Relaxed structures: Pm-3m YB6(110) on Fm-3m LiF(100)

2 cells of YB6(110) on 6 of LiF(100), with [1-10] along [011]; the film is strained by +3.0% and −2.9% in the plane and +0.5% along its normal. The learned potential PET-MAD placed the film on the substrate, for up to three pairs of terminations. DFT then relaxed up to 6 Å on each side of the interface, with the rest of the substrate held and the rest of the film rigid, and the same atoms of each slab alone.

The interface (48 B, 54 F, 54 Li and 8 Y atoms), relaxed in r2SCAN+rVV10:
164
Lattice="5.6093 0 0 0 8.4139 0 0 0 43.2" pbc="T T F"
F 1.407 1.402 7.132
F 4.212 1.402 7.132
F 1.407 4.207 7.132
F 4.212 4.207 7.132
F 1.407 7.011 7.132
F 4.212 7.011 7.132
Li 0.002 2.803 7.215
Li 2.806 2.803 7.215
Li 0.002 5.607 7.215
Li 2.806 5.607 7.215
Li 0.002 8.412 7.215
Li 2.806 8.412 7.215
Li 1.407 1.404 9.148
Li 4.211 1.404 9.148
Li 1.407 4.209 9.148
Li 4.211 4.209 9.148
Li 1.407 7.013 9.148
Li 4.211 7.013 9.148
F 0.003 -0.001 9.159
F 2.807 -0.001 9.159
F 0.003 2.804 9.159
F 2.807 2.804 9.159
F 0.003 5.609 9.159
F 2.807 5.609 9.159
Li 0 0 11.148
Li 2.805 0 11.148
F 1.402 1.402 11.148
F 4.207 1.402 11.148
Li 0 2.805 11.148
Li 2.805 2.805 11.148
F 1.402 4.207 11.148
F 4.207 4.207 11.148
Li 0 5.609 11.148
Li 2.805 5.609 11.148
F 1.402 7.012 11.148
F 4.207 7.012 11.148
F 0 0 13.131
F 2.805 0 13.131
Li 1.402 1.402 13.131
Li 4.207 1.402 13.131
F 0 2.805 13.131
F 2.805 2.805 13.131
Li 1.402 4.207 13.131
Li 4.207 4.207 13.131
F 0 5.609 13.131
F 2.805 5.609 13.131
Li 1.402 7.012 13.131
Li 4.207 7.012 13.131
Li 0 0 15.114
Li 2.805 0 15.114
F 1.402 1.402 15.114
F 4.207 1.402 15.114
Li 0 2.805 15.114
Li 2.805 2.805 15.114
F 1.402 4.207 15.114
F 4.207 4.207 15.114
Li 0 5.609 15.114
Li 2.805 5.609 15.114
F 1.402 7.012 15.114
F 4.207 7.012 15.114
F 0 0 17.097
F 2.805 0 17.097
Li 1.402 1.402 17.097
Li 4.207 1.402 17.097
F 0 2.805 17.097
F 2.805 2.805 17.097
Li 1.402 4.207 17.097
Li 4.207 4.207 17.097
F 0 5.609 17.097
F 2.805 5.609 17.097
Li 1.402 7.012 17.097
Li 4.207 7.012 17.097
Li 2.809 0.001 19.086
Li 5.604 0 19.086
F 1.403 1.404 19.09
F 4.207 1.404 19.082
Li 2.809 2.807 19.086
Li 5.604 2.807 19.086
F 1.403 4.216 19.095
F 4.208 4.213 19.068
Li 0.001 5.61 19.078
Li 2.803 5.611 19.077
F 1.403 7.005 19.095
F 4.207 7.008 19.069
Li 1.404 1.406 21.039
Li 4.207 4.221 21.019
Li 4.207 7.002 21.019
Li 4.206 1.406 21.105
F 2.835 2.829 21.077
F 5.581 2.829 21.077
Li 1.403 4.239 21.098
F 2.861 5.612 21.116
F 5.555 5.612 21.117
Li 1.403 6.984 21.096
F 2.835 8.395 21.076
F 5.581 8.395 21.076
F 1.403 1.405 22.917
F 1.404 4.222 22.967
F 1.404 7.004 22.965
Li 0.088 0.06 23.074
Li 2.717 0.06 23.082
F 4.209 1.407 23.087
Li 0.088 2.75 23.084
Li 2.717 2.749 23.091
Li 0.123 5.616 23.347
Li 2.684 5.616 23.353
F 4.211 4.104 23.585
F 4.211 7.134 23.582
B 1.41 0.098 25.756
B 1.41 2.763 25.751
B 1.41 4.307 25.782
B 1.41 6.968 25.778
Y 4.214 3.581 25.861
Y 4.216 7.697 25.859
B 0.504 1.432 26.143
B 2.316 1.431 26.141
B 0.505 5.638 26.174
B 2.315 5.638 26.173
B 3.332 1.433 27.492
B 5.098 1.433 27.493
B 3.328 5.64 27.518
B 5.101 5.64 27.519
B 4.215 0.181 28.416
B 4.215 2.688 28.412
B 4.215 4.386 28.426
B 4.215 6.897 28.42
Y 1.41 3.511 28.464
Y 1.412 7.732 28.466
B 3.344 1.437 29.256
B 5.085 1.438 29.257
B 3.348 5.645 29.271
B 5.081 5.645 29.272
B 0.543 1.452 30.488
B 2.277 1.452 30.487
B 0.544 5.66 30.493
B 2.276 5.659 30.492
B 1.41 0.192 31.365
B 1.411 2.718 31.366
B 1.41 4.399 31.365
B 1.411 6.925 31.366
Y 4.216 3.585 31.599
Y 4.216 7.792 31.599
B 0.556 1.458 32.228
B 2.268 1.458 32.228
B 0.556 5.665 32.228
B 2.268 5.665 32.228
B 3.365 1.462 33.415
B 5.071 1.461 33.419
B 3.365 5.669 33.415
B 5.071 5.668 33.419
B 4.214 0.201 34.278
B 4.215 2.721 34.279
B 4.214 4.408 34.278
B 4.215 6.928 34.279
Y 1.403 3.57 34.556
Y 1.403 7.777 34.556
B 3.378 1.461 35.188
B 5.049 1.462 35.192
B 3.378 5.668 35.188
B 5.049 5.669 35.192
B 0.679 1.465 36.157
B 2.139 1.464 36.153
B 0.679 5.672 36.157
B 2.139 5.671 36.153

The strained slab of Pm-3m YB6(110) alone (48 B and 8 Y atoms), relaxed in r2SCAN+rVV10:
56
Lattice="5.6093 0 0 0 8.4139 0 0 0 24" pbc="T T F"
B 1.416 0.149 6.792
B 1.416 2.812 6.783
B 1.416 4.357 6.791
B 1.416 7.019 6.783
Y 4.219 3.584 6.964
Y 4.218 7.791 6.964
B 0.512 1.482 7.199
B 2.32 1.483 7.199
B 0.512 5.69 7.2
B 2.32 5.689 7.199
B 3.329 1.479 8.551
B 5.113 1.479 8.551
B 3.329 5.686 8.551
B 5.113 5.686 8.551
B 4.22 0.224 9.463
B 4.221 2.73 9.461
Y 1.417 3.548 9.491
B 4.221 4.431 9.463
B 4.221 6.937 9.461
Y 1.416 7.755 9.491
B 3.35 1.479 10.309
B 5.09 1.479 10.309
B 3.35 5.686 10.309
B 5.09 5.686 10.309
B 0.549 1.493 11.534
B 2.281 1.493 11.533
B 0.55 5.7 11.534
B 2.282 5.7 11.533
B 1.415 0.234 12.408
B 1.416 2.76 12.408
B 1.415 4.441 12.408
B 1.416 6.967 12.408
Y 4.222 3.627 12.641
Y 4.222 7.834 12.641
B 0.561 1.5 13.271
B 2.273 1.5 13.27
B 0.561 5.707 13.271
B 2.273 5.707 13.27
B 3.37 1.504 14.457
B 5.076 1.503 14.462
B 3.37 5.711 14.457
B 5.076 5.71 14.462
B 4.22 0.243 15.32
B 4.221 2.763 15.322
B 4.22 4.45 15.32
B 4.221 6.97 15.322
Y 1.408 3.612 15.598
Y 1.408 7.819 15.598
B 3.383 1.503 16.231
B 5.055 1.504 16.235
B 3.383 5.71 16.231
B 5.055 5.711 16.235
B 0.685 1.507 17.2
B 2.144 1.506 17.195
B 0.685 5.714 17.2
B 2.144 5.713 17.195

The interface (48 B, 54 F, 54 Li and 8 Y atoms), relaxed in r2SCAN+rVV10:
164
Lattice="5.6093 0 0 0 8.4139 0 0 0 43.2" pbc="T T F"
F 1.407 1.402 7.361
F 4.212 1.402 7.361
Li 0.002 2.803 7.443
Li 2.806 2.803 7.443
F 1.407 4.207 7.361
F 4.212 4.207 7.361
Li 0.002 5.607 7.443
Li 2.806 5.607 7.443
F 1.407 7.011 7.361
F 4.212 7.011 7.361
Li 0.002 8.412 7.443
Li 2.806 8.412 7.443
F 0.003 -0.001 9.387
F 2.807 -0.001 9.387
Li 1.407 1.404 9.376
Li 4.211 1.404 9.376
F 0.003 2.804 9.387
F 2.807 2.804 9.387
Li 1.407 4.209 9.376
Li 4.211 4.209 9.376
F 0.003 5.609 9.387
F 2.807 5.609 9.387
Li 1.407 7.013 9.376
Li 4.211 7.013 9.376
Li 0 0 11.376
Li 2.805 0 11.376
F 1.402 1.402 11.376
F 4.207 1.402 11.376
Li 0 2.805 11.376
Li 2.805 2.805 11.376
F 1.402 4.207 11.376
F 4.207 4.207 11.376
Li 0 5.609 11.376
Li 2.805 5.609 11.376
F 1.402 7.012 11.376
F 4.207 7.012 11.376
F 0 0 13.359
F 2.805 0 13.359
Li 1.402 1.402 13.359
Li 4.207 1.402 13.359
F 0 2.805 13.359
F 2.805 2.805 13.359
Li 1.402 4.207 13.359
Li 4.207 4.207 13.359
F 0 5.609 13.359
F 2.805 5.609 13.359
Li 1.402 7.012 13.359
Li 4.207 7.012 13.359
Li 0 0 15.343
Li 2.805 0 15.343
F 1.402 1.402 15.343
F 4.207 1.402 15.343
Li 0 2.805 15.343
Li 2.805 2.805 15.343
F 1.402 4.207 15.343
F 4.207 4.207 15.343
Li 0 5.609 15.343
Li 2.805 5.609 15.343
F 1.402 7.012 15.343
F 4.207 7.012 15.343
F 0 0 17.326
F 2.805 0 17.326
Li 1.402 1.402 17.326
Li 4.207 1.402 17.326
F 0 2.805 17.326
F 2.805 2.805 17.326
Li 1.402 4.207 17.326
Li 4.207 4.207 17.326
F 0 5.609 17.326
F 2.805 5.609 17.326
Li 1.402 7.012 17.326
Li 4.207 7.012 17.326
Li 0 0.001 19.332
Li 2.805 0.006 19.33
F 1.406 1.412 19.313
F 4.203 1.412 19.313
Li 0 2.791 19.316
Li 2.805 2.798 19.312
F 1.406 4.215 19.308
F 4.203 4.215 19.308
Li 0 5.617 19.315
Li 2.805 5.61 19.317
F 1.402 6.992 19.327
F 4.207 6.992 19.327
Li 1.37 4.186 21.234
Li 4.239 4.186 21.234
F 2.804 0.004 21.256
Li 1.391 1.412 21.328
Li 4.219 1.412 21.328
F 0 2.84 21.265
Li 1.428 7.031 21.322
Li 4.181 7.031 21.322
F 0 8.403 21.287
F 2.804 2.882 21.365
F 2.804 5.541 21.381
F 0 5.556 21.382
F 1.445 1.433 23.214
F 4.163 1.433 23.213
F 1.43 7.001 23.234
F 4.179 7.001 23.234
Li 2.804 2.706 23.334
Li 0 8.347 23.27
Li 2.804 5.745 23.385
Li 0 5.798 23.4
Li 2.804 0.019 23.485
F 1.433 4.252 23.803
F 4.173 4.251 23.798
Li 5.609 2.312 23.95
B 0.792 4.334 25.248
B 4.815 4.334 25.245
B 0.724 0.266 25.581
B 4.886 0.266 25.581
B 1.976 0.21 26.519
B 3.634 0.21 26.518
B 1.933 4.378 26.459
B 3.678 4.378 26.46
Y 0.001 6.674 27.132
Y 0.001 2.167 27.294
B 2.805 5.65 27.347
B 2.805 1.448 27.431
B 2.805 3.135 27.381
B 2.805 7.341 27.377
B 1.941 4.397 28.221
B 3.669 4.396 28.222
B 1.956 0.17 28.286
B 3.654 0.17 28.286
B 0.858 0.149 29.479
B 4.753 0.149 29.478
B 0.865 4.374 29.463
B 4.746 4.374 29.462
B 0 1.414 30.345
B 0.001 3.104 30.326
B 0 5.619 30.343
B 0.001 7.303 30.348
Y 2.805 2.191 30.462
Y 2.805 6.471 30.452
B 4.753 0.148 31.212
B 0.855 0.154 31.214
B 0.855 4.361 31.214
B 4.753 4.355 31.212
B 3.673 0.149 32.416
B 1.939 0.152 32.414
B 1.939 4.359 32.414
B 3.673 4.356 32.416
B 2.806 1.413 33.239
Y 0.012 2.249 33.245
B 2.804 3.095 33.238
B 2.806 5.62 33.239
Y 0.012 6.456 33.245
B 2.804 7.302 33.238
B 1.925 0.152 34.161
B 3.681 0.151 34.161
B 1.925 4.359 34.161
B 3.681 4.358 34.161
B 0.893 0.152 35.469
B 4.711 0.151 35.468
B 0.893 4.359 35.469
B 4.711 4.358 35.468
Y 2.796 2.257 35.699
Y 2.796 6.464 35.699
B 5.609 1.484 35.941
B 5.606 3.026 35.94
B 5.609 5.691 35.941
B 5.606 7.233 35.94

The strained slab of Pm-3m YB6(110) alone (48 B and 8 Y atoms), relaxed in r2SCAN+rVV10:
56
Lattice="5.6093 0 0 0 8.4139 0 0 0 24" pbc="T T F"
B 0.737 0.045 6.734
B 4.87 0.045 6.732
B 0.737 4.252 6.734
B 4.87 4.252 6.732
B 1.951 0.044 7.737
B 3.656 0.044 7.736
B 1.951 4.251 7.737
B 3.656 4.251 7.736
Y 5.608 2.15 8.309
Y 5.608 6.357 8.309
B 2.804 1.304 8.644
B 2.804 2.99 8.643
B 2.804 5.511 8.644
B 2.804 7.197 8.643
B 1.944 0.043 9.506
B 3.665 0.042 9.505
B 1.944 4.25 9.506
B 3.665 4.249 9.505
B 0.859 0.038 10.724
B 4.75 0.039 10.722
B 0.859 4.245 10.724
B 4.75 4.246 10.722
B 5.608 1.297 11.594
Y 2.805 2.138 11.631
B 0 2.985 11.593
B 5.608 5.504 11.594
Y 2.805 6.345 11.631
B 0 7.192 11.593
B 0.854 0.04 12.469
B 4.752 0.034 12.467
B 0.854 4.247 12.469
B 4.752 4.241 12.467
B 1.938 0.038 13.669
B 3.672 0.036 13.671
B 1.938 4.245 13.669
B 3.672 4.243 13.671
B 2.805 1.299 14.495
Y 0.011 2.135 14.5
B 2.803 2.981 14.493
B 2.805 5.506 14.495
Y 0.011 6.343 14.5
B 2.803 7.188 14.493
B 1.924 0.038 15.416
B 3.681 0.038 15.416
B 1.924 4.245 15.416
B 3.681 4.245 15.416
B 0.892 0.038 16.724
B 4.71 0.037 16.724
B 0.892 4.245 16.724
B 4.71 4.244 16.724
Y 2.795 2.143 16.954
Y 2.795 6.351 16.954
B 5.608 1.37 17.196
B 5.605 2.912 17.195
B 5.608 5.577 17.196
B 5.605 7.119 17.195
